Relaxed structures from a DFT study of TiCl4 adsorbed on bare anatase TiO2(101)

They can include metastable forms and reference structures, such as a clean host or a free molecule. Learned potentials proposed many of the starting structures, and made any amorphous part.

A slab (Cl4O96Ti49), relaxed in r2SCAN+rVV10 with the first 36 atoms held:
149
Lattice="11.3252 0 0 0 10.2475 0 0 0 34" pbc="T T F"
O 3.773 1.525 5
O 7.548 1.525 5
O 11.323 1.525 5
O 1.885 6.649 5
O 5.661 6.649 5
O 9.436 6.649 5
O 1.886 3.627 5.66
O 5.661 3.627 5.66
O 9.436 3.627 5.66
O 3.773 8.751 5.66
O 7.548 8.751 5.66
O 11.323 8.751 5.66
Ti 3.774 3.12 5.878
Ti 7.549 3.12 5.878
Ti 11.324 3.12 5.878
Ti 1.886 8.243 5.878
Ti 5.661 8.243 5.878
Ti 9.436 8.243 5.878
Ti 3.773 0.345 6.408
Ti 7.548 0.345 6.408
Ti 11.323 0.345 6.408
O 3.773 5.083 6.402
O 7.548 5.083 6.402
O 11.323 5.083 6.402
Ti 1.885 5.469 6.408
Ti 5.66 5.469 6.408
Ti 9.435 5.469 6.408
O 1.886 10.207 6.402
O 5.661 10.207 6.402
O 9.436 10.207 6.402
O 3.773 2.171 7.378
O 7.549 2.171 7.378
O 11.324 2.171 7.378
O 1.886 7.295 7.378
O 5.661 7.295 7.378
O 9.436 7.295 7.378
O 5.66 5.044 8.448
O 9.436 5.044 8.448
O 1.886 5.042 8.453
O 3.773 10.16 8.46
O 7.548 10.162 8.453
O 11.324 10.16 8.46
Ti 3.777 1.661 9.321
Ti 7.548 1.669 9.321
Ti 11.32 1.661 9.321
Ti 1.886 6.796 9.305
Ti 5.66 6.799 9.318
Ti 9.436 6.799 9.318
O 1.886 2.065 9.371
O 5.661 2.068 9.371
O 9.436 2.068 9.371
O 0.001 7.197 9.372
O 3.771 7.197 9.372
O 7.548 7.2 9.368
O 3.773 3.565 9.934
O 7.548 3.566 9.939
O 11.324 3.565 9.934
Ti 1.886 3.931 9.995
Ti 5.659 3.951 9.987
Ti 9.438 3.951 9.987
O 1.886 8.688 9.956
O 5.659 8.69 9.954
O 9.438 8.69 9.954
Ti 0 9.074 10.014
Ti 3.772 9.074 10.014
Ti 7.548 9.077 9.998
O 7.548 0.612 10.843
O 1.886 5.734 10.84
O 5.659 5.74 10.838
O 9.438 5.74 10.838
O 0.002 0.612 10.852
O 3.77 0.612 10.852
O 5.648 3.541 11.949
O 9.449 3.542 11.949
O 1.886 3.524 11.963
O 0.002 8.655 11.987
O 3.77 8.655 11.987
O 7.548 8.661 11.969
Ti 1.886 5.345 12.749
Ti 3.78 0.188 12.825
Ti 7.548 0.198 12.816
Ti 11.317 0.188 12.825
Ti 5.661 5.335 12.8
Ti 9.436 5.335 12.8
O 7.549 5.726 12.846
O 1.886 0.586 12.875
O 5.659 0.583 12.863
O 9.438 0.583 12.863
O 0.002 5.722 12.86
O 3.77 5.722 12.86
O 7.548 2.086 13.402
O 3.773 2.075 13.455
O 11.323 2.075 13.455
Ti 1.886 2.446 13.509
Ti 5.662 2.486 13.475
Ti 9.435 2.486 13.475
O 1.886 7.195 13.479
O 5.66 7.204 13.453
O 9.437 7.204 13.453
Ti -0.001 7.599 13.538
Ti 3.773 7.599 13.539
Ti 7.549 7.608 13.501
O 5.673 4.246 14.328
O 9.424 4.246 14.328
O 1.886 4.253 14.312
O 0.008 9.37 14.371
O 3.764 9.37 14.371
O 7.548 9.373 14.357
O 5.696 2.012 15.416
O 9.401 2.012 15.416
O 7.549 7.133 15.445
O 1.885 2.042 15.507
O 3.808 7.142 15.488
O 11.289 7.142 15.487
Ti 1.886 3.959 16.204
O 3.782 4.269 16.308
O 11.316 4.267 16.31
Ti 5.661 3.855 16.366
Ti 9.437 3.854 16.367
O 7.549 4.242 16.356
Ti 3.795 8.965 16.413
Ti 7.548 8.957 16.41
Ti 11.302 8.965 16.413
O 1.886 9.423 16.434
O 5.663 9.351 16.402
O 9.434 9.35 16.402
Ti 5.673 1.08 16.925
Ti 9.424 1.08 16.925
Ti 7.549 6.183 16.949
Ti 1.886 1.02 17.037
O 1.886 5.73 17.045
Ti 3.79 6.189 17.028
Ti 11.307 6.189 17.026
O 3.794 0.6 17.11
O 11.303 0.6 17.11
O 7.548 0.559 17.163
O 5.676 5.68 17.168
O 9.422 5.68 17.169
O 5.649 2.685 17.782
O 9.448 2.685 17.782
O 1.89 2.891 17.817
O 0.005 7.822 17.841
O 3.768 7.822 17.841
O 7.548 7.792 17.816
Cl 0.128 4.704 19.533
Cl 3.644 4.715 19.527
Cl 1.884 0.85 19.565
Ti 1.889 3.306 19.644
Cl 1.9 3.019 21.844

A slab (Cl4O96Ti49), relaxed in r2SCAN+rVV10 with the first 36 atoms held:
149
Lattice="11.3252 0 0 0 10.2475 0 0 0 34" pbc="T T F"
O 3.773 1.525 5
O 7.548 1.525 5
O 11.323 1.525 5
O 1.885 6.649 5
O 5.661 6.649 5
O 9.436 6.649 5
O 1.886 3.627 5.66
O 5.661 3.627 5.66
O 9.436 3.627 5.66
O 3.773 8.751 5.66
O 7.548 8.751 5.66
O 11.323 8.751 5.66
Ti 3.774 3.12 5.878
Ti 7.549 3.12 5.878
Ti 11.324 3.12 5.878
Ti 1.886 8.243 5.878
Ti 5.661 8.243 5.878
Ti 9.436 8.243 5.878
Ti 3.773 0.345 6.408
Ti 7.548 0.345 6.408
Ti 11.323 0.345 6.408
O 3.773 5.083 6.402
O 7.548 5.083 6.402
O 11.323 5.083 6.402
Ti 1.885 5.469 6.408
Ti 5.66 5.469 6.408
Ti 9.435 5.469 6.408
O 1.886 10.207 6.402
O 5.661 10.207 6.402
O 9.436 10.207 6.402
O 3.773 2.171 7.378
O 7.549 2.171 7.378
O 11.324 2.171 7.378
O 1.886 7.295 7.378
O 5.661 7.295 7.378
O 9.436 7.295 7.378
O 7.548 10.168 8.448
O 11.324 10.168 8.448
O 1.886 5.037 8.46
O 5.66 5.037 8.46
O 9.436 5.039 8.453
O 3.773 10.165 8.453
Ti 3.773 1.672 9.304
Ti 7.548 1.676 9.318
Ti 11.324 1.676 9.318
Ti 1.882 6.784 9.322
Ti 5.664 6.785 9.322
Ti 9.436 6.793 9.321
O 1.889 2.074 9.373
O 5.658 2.074 9.372
O 9.436 2.076 9.369
O 3.773 7.189 9.37
O 7.548 7.192 9.371
O 11.324 7.192 9.371
O 1.886 8.688 9.934
O 5.66 8.688 9.935
O 9.436 8.69 9.94
O 0 3.566 9.954
O 3.773 3.564 9.956
O 7.546 3.566 9.954
Ti 1.888 3.95 10.015
Ti 5.659 3.95 10.014
Ti 9.436 3.953 9.998
Ti 0 9.075 9.987
Ti 3.773 9.055 9.995
Ti 7.547 9.075 9.987
O 0 0.616 10.838
O 3.773 0.611 10.84
O 7.546 0.616 10.838
O 9.436 5.736 10.843
O 1.889 5.735 10.852
O 5.657 5.735 10.852
O 0.011 8.665 11.949
O 7.535 8.665 11.949
O 1.889 3.531 11.988
O 5.657 3.532 11.987
O 9.436 3.538 11.969
O 3.773 8.648 11.964
Ti 3.773 0.221 12.749
Ti 7.548 0.212 12.8
Ti 11.323 0.212 12.8
O 9.435 0.602 12.846
Ti 1.879 5.311 12.825
Ti 5.667 5.312 12.825
Ti 9.436 5.322 12.816
O 1.889 0.598 12.861
O 5.657 0.598 12.86
O 0 5.707 12.863
O 3.773 5.71 12.875
O 7.546 5.707 12.863
O 9.436 7.21 13.402
O 3.773 2.071 13.479
O 7.547 2.081 13.453
O 11.324 2.081 13.453
Ti 1.886 2.475 13.54
Ti 5.66 2.476 13.538
Ti 9.435 2.485 13.501
O 1.886 7.199 13.455
O 5.661 7.199 13.455
Ti 3.773 7.57 13.509
Ti 7.549 7.61 13.475
Ti 11.322 7.609 13.475
O 3.773 9.377 14.312
O 7.559 9.37 14.328
O 11.31 9.37 14.328
O 1.895 4.246 14.371
O 5.65 4.246 14.371
O 9.436 4.249 14.357
O 9.435 2.009 15.445
O 7.584 7.135 15.416
O 11.288 7.135 15.416
O 1.851 2.019 15.489
O 5.696 2.018 15.487
O 3.774 7.166 15.507
Ti 3.772 9.083 16.204
O 1.877 9.393 16.307
O 5.668 9.391 16.311
Ti 1.863 3.841 16.413
Ti 5.682 3.842 16.412
Ti 9.436 3.834 16.41
O 7.55 4.227 16.402
O 11.321 4.227 16.402
O 3.773 4.299 16.434
Ti 7.547 8.978 16.367
Ti 11.323 8.979 16.366
O 9.435 9.366 16.356
Ti 9.435 1.059 16.949
Ti 7.56 6.204 16.925
Ti 11.311 6.204 16.925
O 3.773 0.606 17.045
Ti 1.869 1.066 17.029
Ti 5.677 1.066 17.026
Ti 3.773 6.144 17.037
O 1.865 5.723 17.111
O 5.681 5.724 17.11
O 7.562 0.556 17.169
O 11.308 0.557 17.168
O 9.436 5.683 17.163
O 1.891 2.699 17.842
O 5.654 2.698 17.84
O 9.435 2.669 17.816
O 0.01 7.809 17.782
O 7.537 7.809 17.782
O 3.764 8.015 17.817
Cl 2.013 9.845 19.523
Cl 5.529 9.822 19.538
Cl 3.777 5.974 19.565
Ti 3.765 8.43 19.644
Cl 3.737 8.143 21.844
